Relaxed structures from a DFT study of Al on La's site next to a vacancy of O in La2O3 (P-3m1)

They can include metastable forms and reference structures, such as a clean host or a free molecule. Learned potentials proposed many of the starting structures, and made any amorphous part.

A periodic cell (AlLa47O71, charge +2), relaxed in HSE06:
119
Lattice="0 13.5758 0 11.757 -6.7879 0 0 -6.7879 -12.2783" pbc="T T T"
O 9.886 -8 -11.436
O 7.84 -4.548 -11.363
O 11.742 -4.475 -11.39
O 9.827 -1.183 -11.443
O 1.919 -1.115 -11.438
O 5.865 -1.094 -11.436
O 7.897 2.226 -11.351
O 3.912 2.301 -11.374
Al 2.051 -5.69 -11.315
O 5.822 -7.838 -11.205
O 0.463 -4.814 -11.245
O 3.554 -4.791 -10.906
La 5.898 1.135 -10.752
La 7.887 -9.046 -10.727
La 9.825 -5.722 -10.74
La 5.864 -5.548 -10.676
La 0.093 -2.399 -10.733
La 3.874 -2.245 -10.707
La 7.827 -2.25 -10.747
La 1.93 1.13 -10.726
La 9.914 1.063 -10.682
La 3.888 4.507 -10.736
La 0.067 4.617 -10.724
O 2.128 6.195 -10.718
O 5.84 -3.173 -9.365
O 9.958 -10.301 -9.273
O 3.902 0.021 -9.262
O 1.897 3.457 -9.307
O 8.108 -6.945 -9.239
O 11.744 -6.764 -9.176
O 7.86 -0.031 -9.2
O 5.908 3.412 -9.211
O 9.701 -3.46 -9.126
O 1.949 -3.02 -9.059
O 11.392 -0.225 -9.057
O 5.598 -5.809 -8.19
La 3.769 -4.379 -7.864
La 7.811 -4.551 -7.781
La 3.928 2.301 -7.753
La 6.022 5.537 -7.764
La 1.759 5.634 -7.786
La 9.845 -7.901 -7.694
La 11.674 -4.532 -7.705
La 9.725 -1.167 -7.655
La 1.93 -1.094 -7.676
La 5.878 -1.115 -7.733
La 7.873 2.211 -7.68
La 11.728 2.247 -7.721
O 3.895 4.662 -7.279
O 1.961 7.89 -7.18
O 1.953 1.228 -7.07
O 5.885 1.163 -7.068
O 11.748 -9.082 -6.972
O 9.736 -5.652 -7.009
O 7.748 -2.354 -7.021
O 11.708 -2.304 -6.978
O 3.928 -2.229 -7.031
O 7.926 4.463 -7.016
O 9.787 1.134 -6.949
O 4.013 -4.608 -5.401
O 7.641 -4.643 -5.379
O 5.925 5.76 -5.369
O 5.882 -1.108 -5.273
O 3.939 2.354 -5.34
O 1.923 5.637 -5.304
O 9.805 -7.911 -5.193
O 11.703 -4.545 -5.232
O 9.734 -1.16 -5.16
O 1.972 -1.108 -5.157
O 7.854 2.269 -5.181
O 0.044 8.997 -5.239
La 3.971 -2.32 -4.669
La 1.96 1.205 -4.695
La 3.94 4.606 -4.723
La 2.012 7.889 -4.669
La 11.748 -9.089 -4.623
La 9.707 -5.639 -4.603
La 7.765 -2.336 -4.605
La 11.724 -2.275 -4.579
La 5.879 1.134 -4.63
La 9.816 1.11 -4.563
La 7.848 4.541 -4.586
La 5.842 -5.665 -4.341
O 9.653 -3.484 -3.092
O 5.805 -3.393 -3.125
O 3.982 0.066 -3.07
O 1.992 3.293 -3.074
O 5.791 3.465 -3.102
O 3.909 6.733 -3.134
O 7.839 6.829 -3.055
O 2.075 10.162 -3.088
O 0.067 0.032 -2.987
O 7.712 0.02 -2.969
O 9.9 3.419 -3.009
O 0.029 6.697 -3.028
La 2.014 -1.134 -1.877
La 3.937 2.288 -1.727
La 0.096 2.142 -1.57
La 1.932 5.639 -1.556
La 7.907 -4.539 -1.472
La 9.814 -1.184 -1.54
La 5.872 -1.041 -1.503
La 7.853 2.232 -1.534
La 5.863 5.619 -1.515
La 9.858 5.635 -1.541
La 0.012 9.066 -1.52
La 3.888 9.102 -1.511
O 9.812 1.096 -0.916
O 0.014 4.371 -0.909
O 7.847 4.513 -0.929
O 1.966 7.917 -0.892
O 5.866 7.943 -0.945
O 9.899 -5.649 -0.826
O 3.844 -2.189 -0.814
O 7.783 -2.245 -0.845
O 2.105 1.004 -0.842
O 5.814 1.224 -0.838
O 3.899 4.43 -0.824
O 0.198 11.396 -0.843

A periodic cell (AlLa47O71), relaxed in HSE06:
119
Lattice="0 13.5758 0 11.757 -6.7879 0 0 -6.7879 -12.2783" pbc="T T T"
Al 1.989 -5.631 -11.537
O 1.947 -1.07 -11.452
O 5.918 -7.952 -11.441
O 9.846 -7.952 -11.368
O 0.358 -4.78 -11.409
O 7.828 -4.552 -11.361
O 9.764 -1.154 -11.437
O 5.856 -1.129 -11.369
O 7.88 2.236 -11.37
O 0.001 2.316 -11.383
O 3.92 2.33 -11.364
O 1.913 6.107 -11.414
La 7.864 -9.071 -10.748
La 5.859 -5.727 -10.681
La 9.821 -5.664 -10.729
La 0.1 -2.369 -10.742
La 7.824 -2.275 -10.74
La 3.843 -2.232 -10.691
La 9.911 1.093 -10.73
La 1.958 1.172 -10.747
La 5.879 1.151 -10.73
La 0.029 4.642 -10.743
La 3.869 4.674 -10.741
O 9.969 -10.286 -9.3
O 5.691 -3.499 -9.34
O 3.901 -0.024 -9.255
O 1.95 3.608 -9.32
O 7.811 -6.789 -9.232
O 9.784 -3.406 -9.184
O 0 0.05 -9.187
O 7.836 -0.027 -9.183
O 5.912 3.375 -9.18
O 4.259 -6.993 -9.137
O 1.933 -2.973 -9.149
O 11.455 -0.172 -9.113
La 3.914 -4.533 -7.762
La 1.94 5.684 -7.752
La 9.832 -7.917 -7.7
La 7.84 -4.558 -7.684
La 11.719 -4.497 -7.708
La 1.95 -1.105 -7.693
La 5.866 -1.127 -7.699
La 9.778 -1.135 -7.69
La 7.846 2.23 -7.703
La 3.954 2.308 -7.71
La 11.752 2.256 -7.734
La 5.898 5.641 -7.69
O 5.871 1.124 -7.053
O 1.969 1.235 -7.071
O 7.917 4.481 -7.061
O 1.959 7.942 -7.107
O 11.733 -9.059 -7
O 9.79 -5.665 -7.031
O 5.877 -5.629 -7.009
O 3.94 -2.277 -7.024
O 7.77 -2.319 -7.05
O 9.799 1.155 -6.992
O 0.015 4.521 -7.004
O 3.889 4.52 -7.018
O 9.79 -7.918 -5.253
O 3.91 -4.541 -5.253
O 5.893 -1.134 -5.271
O 1.951 5.706 -5.293
O 7.835 -4.54 -5.226
O 11.742 -4.522 -5.242
O 1.962 -1.096 -5.22
O 9.763 -1.132 -5.204
O 3.939 2.274 -5.249
O 7.835 2.253 -5.246
O 5.905 5.65 -5.225
O 0.007 9.039 -5.248
La 1.962 1.172 -4.654
La 11.75 -9.053 -4.607
La 5.865 -5.658 -4.595
La 9.795 -5.671 -4.586
La 3.931 -2.271 -4.62
La 7.82 -2.285 -4.59
La 5.886 1.112 -4.608
La 9.801 1.141 -4.587
La 7.855 4.507 -4.599
La 0.013 4.55 -4.612
La 3.894 4.559 -4.629
La 1.958 7.936 -4.61
O 11.71 -6.789 -3.09
O 5.852 -3.366 -3.061
O 3.996 0.009 -3.101
O 9.801 3.405 -3.064
O 1.98 3.462 -3.147
O 1.963 10.209 -3.077
O 9.804 -3.426 -3.044
O 7.76 0.027 -3.009
O 5.869 3.366 -3.035
O 3.907 6.74 -3.045
O 0.02 6.765 -3.043
O 7.869 6.781 -3.019
La 11.734 -4.531 -1.653
La 1.948 -1.127 -1.668
La 3.951 2.282 -1.731
La 5.881 -1.114 -1.558
La 1.967 5.669 -1.564
La 9.779 5.651 -1.565
La 7.858 -4.546 -1.53
La 9.823 -1.149 -1.528
La 7.807 2.237 -1.516
La 11.753 2.284 -1.537
La 5.857 5.645 -1.525
La 3.922 9.093 -1.526
O 1.989 1.16 -1.117
O 9.845 -5.641 -0.874
O 7.86 -2.276 -0.898
O 3.856 -2.207 -0.884
O 9.802 1.122 -0.887
O 0.015 4.457 -0.889
O 7.812 4.505 -0.885
O 5.869 7.926 -0.884
O 1.967 7.957 -0.9
O 0.043 11.348 -0.898
O 5.787 1.182 -0.805
O 3.914 4.438 -0.828

A periodic cell (AlLa47O71, charge +2), relaxed in DD-r2SCAN (22.5% exact exchange):
119
Lattice="0 13.59 0 11.7693 -6.795 0 0 -6.795 -12.2225" pbc="T T T"
O 9.901 -7.994 -11.386
O 9.844 -1.167 -11.396
O 1.935 -1.112 -11.389
O 5.881 -1.093 -11.378
Al 2.055 -5.688 -11.267
O 7.856 -4.544 -11.315
O 11.764 -4.473 -11.344
O 7.912 2.236 -11.301
O 3.926 2.309 -11.317
O 0.477 -4.809 -11.187
O 5.832 -7.845 -11.149
O 3.567 -4.784 -10.919
La 7.906 -9.051 -10.674
La 9.844 -5.713 -10.697
La 0.1 -2.383 -10.685
La 3.886 -2.247 -10.659
La 7.851 -2.243 -10.697
La 1.94 1.135 -10.675
La 5.915 1.142 -10.697
La 3.895 4.518 -10.677
La 0.06 4.624 -10.674
La 5.888 -5.551 -10.626
La 9.932 1.077 -10.635
O 2.146 6.23 -10.637
O 5.854 -3.192 -9.317
O 1.903 3.459 -9.267
O 9.958 -10.283 -9.235
O 8.101 -6.923 -9.203
O 0.004 0.017 -9.152
O 3.913 0.022 -9.215
O 7.879 -0.022 -9.165
O 5.926 3.411 -9.178
O 9.746 -3.43 -9.119
O 1.966 -3.029 -9.021
O 11.418 -0.199 -9.015
O 5.614 -5.806 -8.125
La 7.818 -4.553 -7.752
La 3.786 -4.375 -7.823
La 1.773 5.659 -7.768
La 9.865 -7.904 -7.672
La 11.703 -4.521 -7.684
La 5.893 -1.107 -7.705
La 7.891 2.222 -7.657
La 3.941 2.308 -7.731
La 11.757 2.253 -7.704
La 6.037 5.55 -7.736
La 9.746 -1.158 -7.625
La 1.944 -1.087 -7.646
O 3.907 4.676 -7.266
O 1.975 7.91 -7.142
O 9.759 -5.643 -6.998
O 7.769 -2.351 -7
O 0.001 -2.287 -6.953
O 11.734 -2.295 -6.956
O 3.942 -2.22 -6.998
O 1.963 1.233 -7.046
O 5.899 1.17 -7.044
O 7.943 4.478 -6.994
O 9.807 1.146 -6.927
O 4.03 -4.599 -5.366
O 7.659 -4.641 -5.352
O 3.951 2.364 -5.322
O 1.939 5.65 -5.276
O 5.937 5.77 -5.338
O 9.823 -7.909 -5.183
O 11.73 -4.539 -5.213
O 5.899 -1.102 -5.249
O 7.869 2.278 -5.159
O 0.05 9.018 -5.223
O 9.758 -1.154 -5.136
O 1.983 -1.103 -5.12
La 1.974 1.215 -4.669
La 3.948 4.611 -4.695
La 11.763 -9.092 -4.605
La 9.737 -5.639 -4.587
La 3.987 -2.308 -4.64
La 7.786 -2.322 -4.58
La 11.75 -2.269 -4.558
La 5.892 1.148 -4.603
La 7.869 4.549 -4.561
La 2.015 7.907 -4.64
La 9.836 1.122 -4.541
La 5.858 -5.668 -4.327
O 9.692 -3.476 -3.076
O 5.828 -3.376 -3.093
O 3.993 0.071 -3.061
O 2.01 3.31 -3.064
O 5.816 3.46 -3.086
O 3.92 6.747 -3.108
O 2.07 10.164 -3.077
O 0.052 0.043 -2.996
O 7.741 0.01 -2.971
O 9.905 3.434 -3.015
O 0.046 6.735 -3.026
O 7.866 6.837 -3.037
La 2.016 -1.134 -1.886
La 3.943 2.284 -1.683
La 0.094 2.161 -1.575
La 1.95 5.653 -1.561
La 9.87 5.657 -1.55
La 7.919 -4.534 -1.476
La 9.829 -1.175 -1.548
La 5.883 -1.05 -1.502
La 7.866 2.245 -1.545
La 5.879 5.63 -1.516
La 0.026 9.081 -1.53
La 3.901 9.113 -1.509
O 9.829 1.109 -0.928
O 0.023 4.39 -0.917
O 7.865 4.524 -0.932
O 1.977 7.931 -0.892
O 5.881 7.956 -0.948
O 9.916 -5.64 -0.828
O 3.843 -2.184 -0.815
O 7.801 -2.241 -0.845
O 2.093 0.993 -0.843
O 5.837 1.221 -0.84
O 3.916 4.443 -0.828
O 0.202 11.417 -0.85

A periodic cell (AlLa47O71), relaxed in DD-r2SCAN (22.5% exact exchange):
119
Lattice="0 13.59 0 11.7693 -6.795 0 0 -6.795 -12.2225" pbc="T T T"
Al 1.977 -5.647 -11.483
O 5.916 -7.956 -11.387
O 9.777 -1.153 -11.384
O 1.95 -1.083 -11.395
O 1.91 6.116 -11.351
O 9.852 -7.96 -11.315
O 0.36 -4.793 -11.347
O 7.832 -4.559 -11.306
O 11.767 -4.482 -11.327
O 5.857 -1.134 -11.312
O 7.884 2.238 -11.316
O 3.921 2.326 -11.31
La 7.866 -9.08 -10.691
La 9.826 -5.672 -10.677
La 0.093 -2.367 -10.687
La 7.832 -2.277 -10.683
La 5.883 1.15 -10.677
La 9.914 1.094 -10.679
La 1.956 1.166 -10.688
La 0.024 4.64 -10.69
La 3.875 4.668 -10.686
La 5.861 -5.732 -10.634
La 3.847 -2.242 -10.643
O 9.957 -10.286 -9.256
O 5.718 -3.492 -9.288
O 1.95 3.583 -9.271
O 7.814 -6.801 -9.195
O 9.8 -3.396 -9.157
O 0.006 0.026 -9.159
O 3.899 -0.028 -9.211
O 7.855 -0.025 -9.155
O 5.903 3.394 -9.156
O 4.238 -6.995 -9.08
O 1.93 -3.004 -9.09
O 11.483 -0.163 -9.063
La 9.838 -7.931 -7.677
La 7.839 -4.561 -7.661
La 3.908 -4.544 -7.736
La 11.735 -4.499 -7.682
La 1.948 -1.112 -7.659
La 5.868 -1.134 -7.676
La 9.79 -1.136 -7.658
La 7.859 2.233 -7.679
La 3.949 2.306 -7.685
La 5.899 5.645 -7.657
La 1.945 5.696 -7.729
La 0.004 9.048 -7.712
O 1.96 7.946 -7.065
O 11.74 -9.072 -6.972
O 9.799 -5.67 -7.017
O 5.882 -5.636 -6.983
O 3.943 -2.282 -6.997
O 7.78 -2.318 -7.025
O 5.876 1.125 -7.036
O 1.965 1.229 -7.041
O 9.808 1.157 -6.968
O 0.016 4.523 -6.979
O 3.89 4.519 -6.989
O 7.919 4.485 -7.034
O 1.953 5.707 -5.262
O 9.796 -7.926 -5.227
O 3.913 -4.548 -5.227
O 7.841 -4.544 -5.205
O 11.751 -4.529 -5.217
O 1.96 -1.105 -5.189
O 5.896 -1.135 -5.245
O 9.775 -1.134 -5.181
O 3.938 2.27 -5.22
O 7.841 2.253 -5.223
O 5.905 5.655 -5.198
O 0.005 9.046 -5.221
La 11.756 -9.068 -4.583
La 5.87 -5.664 -4.569
La 9.8 -5.677 -4.57
La 3.934 -2.278 -4.596
La 7.829 -2.286 -4.566
La 5.891 1.113 -4.591
La 9.81 1.14 -4.563
La 1.959 1.166 -4.624
La 7.857 4.51 -4.574
La 0.011 4.552 -4.588
La 3.897 4.559 -4.604
La 1.959 7.941 -4.58
O 11.725 -6.796 -3.077
O 3.988 0.002 -3.084
O 9.806 3.405 -3.051
O 1.974 3.454 -3.125
O 1.964 10.208 -3.06
O 5.858 -3.374 -3.048
O 9.808 -3.424 -3.036
O 7.776 0.021 -3.003
O 5.879 3.372 -3.03
O 0.015 6.771 -3.028
O 3.91 6.752 -3.028
O 7.869 6.788 -3.011
La 11.746 -4.537 -1.652
La 1.949 -1.132 -1.667
La 3.948 2.278 -1.726
La 5.882 -1.118 -1.558
La 1.966 5.67 -1.562
La 9.789 5.657 -1.565
La 7.861 -4.549 -1.532
La 9.827 -1.151 -1.531
La 7.816 2.242 -1.518
La 11.765 2.281 -1.536
La 5.863 5.65 -1.527
La 3.921 9.094 -1.526
O 1.986 1.155 -1.107
O 9.852 -5.646 -0.878
O 7.861 -2.278 -0.899
O 3.857 -2.215 -0.883
O 9.808 1.123 -0.888
O 0.01 4.459 -0.888
O 7.821 4.511 -0.886
O 5.873 7.931 -0.884
O 1.964 7.956 -0.898
O 0.042 11.356 -0.9
O 5.794 1.181 -0.813
O 3.918 4.44 -0.834

A periodic cell (AlLa47O71, charge +2), relaxed in r2SCAN:
119
Lattice="0 13.632 0 11.8057 -6.816 0 0 -6.816 -12.2535" pbc="T T T"
O 9.931 -8.019 -11.417
O 11.8 -4.489 -11.374
O 9.876 -1.171 -11.425
O 1.94 -1.117 -11.416
O 5.899 -1.095 -11.409
Al 2.062 -5.705 -11.288
O 7.883 -4.558 -11.346
O 7.938 2.243 -11.33
O 3.938 2.317 -11.344
O 5.85 -7.868 -11.177
O 0.475 -4.823 -11.209
O 3.578 -4.801 -10.918
La 7.93 -9.08 -10.7
La 9.874 -5.732 -10.724
La 5.905 -5.567 -10.654
La 0.098 -2.392 -10.712
La 3.9 -2.253 -10.685
La 7.875 -2.251 -10.724
La 1.946 1.139 -10.7
La 5.933 1.146 -10.723
La 9.964 1.081 -10.661
La 3.906 4.534 -10.703
La 0.061 4.635 -10.701
O 2.15 6.243 -10.665
O 9.989 -10.314 -9.259
O 5.878 -3.197 -9.345
O 1.905 3.466 -9.291
O 8.13 -6.946 -9.228
O 0.001 0.017 -9.174
O 3.926 0.02 -9.242
O 7.904 -0.023 -9.187
O 5.948 3.419 -9.199
O 9.777 -3.441 -9.14
O 1.962 -3.039 -9.04
O 11.453 -0.199 -9.036
O 5.633 -5.823 -8.142
La 7.844 -4.566 -7.773
La 3.795 -4.391 -7.849
La 3.955 2.316 -7.752
La 6.056 5.568 -7.758
La 1.779 5.675 -7.789
La 9.896 -7.928 -7.693
La 11.739 -4.535 -7.705
La 1.948 -1.09 -7.668
La 5.912 -1.111 -7.727
La 7.916 2.23 -7.679
La 11.794 2.262 -7.726
La 9.775 -1.161 -7.646
O 3.918 4.69 -7.284
O 1.979 7.932 -7.162
O 1.97 1.237 -7.065
O 5.917 1.174 -7.062
O 11.804 -9.11 -6.968
O 9.788 -5.66 -7.014
O 7.793 -2.358 -7.016
O 11.769 -2.303 -6.972
O 3.955 -2.228 -7.02
O 7.968 4.491 -7.01
O 9.838 1.151 -6.944
O 7.682 -4.655 -5.367
O 4.04 -4.614 -5.382
O 5.956 5.787 -5.354
O 5.917 -1.105 -5.263
O 3.963 2.371 -5.335
O 1.944 5.666 -5.292
O 9.854 -7.932 -5.192
O 11.767 -4.553 -5.225
O 7.894 2.286 -5.171
O 0.051 9.046 -5.235
O 9.786 -1.156 -5.146
O 1.99 -1.106 -5.136
La 3.999 -2.318 -4.652
La 1.98 1.218 -4.681
La 3.961 4.627 -4.707
La 2.022 7.93 -4.65
La 11.801 -9.12 -4.614
La 9.764 -5.654 -4.596
La 7.809 -2.331 -4.589
La 11.786 -2.276 -4.567
La 9.867 1.127 -4.552
La 5.911 1.15 -4.615
La 7.893 4.564 -4.571
La 5.874 -5.685 -4.342
O 9.717 -3.488 -3.086
O 5.844 -3.387 -3.105
O 4.007 0.072 -3.067
O 2.017 3.321 -3.072
O 5.833 3.473 -3.096
O 3.932 6.766 -3.12
O 2.08 10.196 -3.084
O 0.057 0.045 -2.997
O 7.759 0.012 -2.974
O 9.938 3.444 -3.021
O 0.05 6.755 -3.034
O 7.889 6.86 -3.047
La 2.024 -1.134 -1.886
La 3.957 2.294 -1.701
La 9.858 -1.179 -1.555
La 0.097 2.166 -1.581
La 7.891 2.252 -1.551
La 1.956 5.67 -1.567
La 9.903 5.674 -1.557
La 7.943 -4.549 -1.482
La 5.901 -1.05 -1.508
La 5.897 5.649 -1.523
La 0.027 9.108 -1.537
La 3.913 9.144 -1.515
O 9.86 1.11 -0.933
O 0.021 4.402 -0.921
O 7.89 4.539 -0.937
O 1.985 7.955 -0.894
O 5.899 7.982 -0.95
O 0.203 11.451 -0.852
O 9.948 -5.658 -0.832
O 3.857 -2.19 -0.815
O 7.825 -2.248 -0.849
O 2.106 1.002 -0.842
O 5.852 1.228 -0.841
O 3.928 4.456 -0.829

A periodic cell (AlLa47O71), relaxed in r2SCAN:
119
Lattice="0 13.632 0 11.8057 -6.816 0 0 -6.816 -12.2535" pbc="T T T"
Al 1.989 -5.661 -11.499
O 5.933 -7.981 -11.415
O 0.358 -4.804 -11.37
O 11.803 -4.496 -11.356
O 9.808 -1.157 -11.412
O 1.955 -1.086 -11.424
O 1.918 6.13 -11.375
O 9.882 -7.985 -11.344
O 7.858 -4.573 -11.335
O 5.877 -1.136 -11.342
O 7.908 2.245 -11.345
O 3.934 2.334 -11.338
La 7.89 -9.108 -10.717
La 5.881 -5.749 -10.658
La 9.857 -5.69 -10.704
La 0.092 -2.375 -10.713
La 7.857 -2.285 -10.709
La 3.861 -2.247 -10.667
La 9.945 1.098 -10.705
La 1.963 1.169 -10.713
La 5.901 1.153 -10.703
La 0.025 4.653 -10.716
La 3.885 4.682 -10.713
O 9.986 -10.318 -9.278
O 5.73 -3.506 -9.317
O 1.955 3.593 -9.295
O 7.836 -6.821 -9.22
O 9.831 -3.408 -9.178
O 0.005 0.027 -9.181
O 3.911 -0.031 -9.238
O 7.879 -0.025 -9.177
O 5.922 3.403 -9.176
O 4.253 -7.015 -9.105
O 1.938 -3.012 -9.115
O 11.519 -0.163 -9.084
La 3.92 -4.558 -7.76
La 1.949 5.715 -7.753
La 9.87 -7.956 -7.698
La 7.865 -4.576 -7.682
La 11.771 -4.513 -7.704
La 1.954 -1.115 -7.68
La 5.886 -1.137 -7.697
La 9.819 -1.14 -7.68
La 7.883 2.24 -7.701
La 3.961 2.315 -7.707
La 5.918 5.662 -7.678
La 0.003 9.075 -7.735
O 5.893 1.128 -7.055
O 1.972 1.232 -7.06
O 7.944 4.499 -7.051
O 1.966 7.971 -7.086
O 11.777 -9.102 -6.99
O 5.9 -5.653 -7.001
O 9.829 -5.689 -7.035
O 3.956 -2.289 -7.015
O 7.803 -2.327 -7.043
O 9.838 1.16 -6.986
O 0.016 4.537 -6.997
O 3.901 4.534 -7.009
O 5.915 -1.139 -5.259
O 1.958 5.725 -5.279
O 9.828 -7.951 -5.24
O 3.925 -4.562 -5.241
O 7.866 -4.559 -5.217
O 11.788 -4.543 -5.231
O 1.966 -1.107 -5.202
O 9.804 -1.138 -5.193
O 3.951 2.279 -5.233
O 7.865 2.26 -5.237
O 5.924 5.673 -5.21
O 0.005 9.074 -5.236
La 11.793 -9.097 -4.593
La 5.888 -5.681 -4.58
La 9.832 -5.695 -4.579
La 3.946 -2.285 -4.606
La 7.852 -2.294 -4.575
La 5.91 1.116 -4.602
La 9.84 1.145 -4.573
La 1.965 1.17 -4.635
La 7.882 4.524 -4.584
La 0.011 4.566 -4.598
La 3.908 4.575 -4.616
La 1.965 7.966 -4.591
O 11.761 -6.816 -3.082
O 5.876 -3.384 -3.058
O 4.003 0.001 -3.092
O 9.836 3.415 -3.06
O 1.979 3.468 -3.135
O 1.97 10.239 -3.068
O 9.838 -3.436 -3.043
O 7.796 0.022 -3.009
O 5.9 3.382 -3.035
O 0.017 6.792 -3.036
O 3.921 6.771 -3.037
O 7.895 6.807 -3.018
La 11.784 -4.552 -1.656
La 1.955 -1.134 -1.671
La 3.962 2.286 -1.737
La 5.9 -1.121 -1.564
La 1.972 5.687 -1.568
La 9.819 5.674 -1.571
La 7.885 -4.564 -1.538
La 9.858 -1.155 -1.538
La 7.839 2.248 -1.524
La 11.801 2.288 -1.542
La 5.881 5.666 -1.533
La 3.933 9.123 -1.532
O 1.996 1.162 -1.105
O 9.882 -5.664 -0.879
O 7.885 -2.286 -0.901
O 3.869 -2.222 -0.886
O 9.839 1.126 -0.891
O 0.01 4.473 -0.891
O 7.846 4.524 -0.887
O 1.971 7.981 -0.9
O 5.891 7.955 -0.888
O 0.042 11.391 -0.902
O 5.808 1.186 -0.811
O 3.929 4.451 -0.833
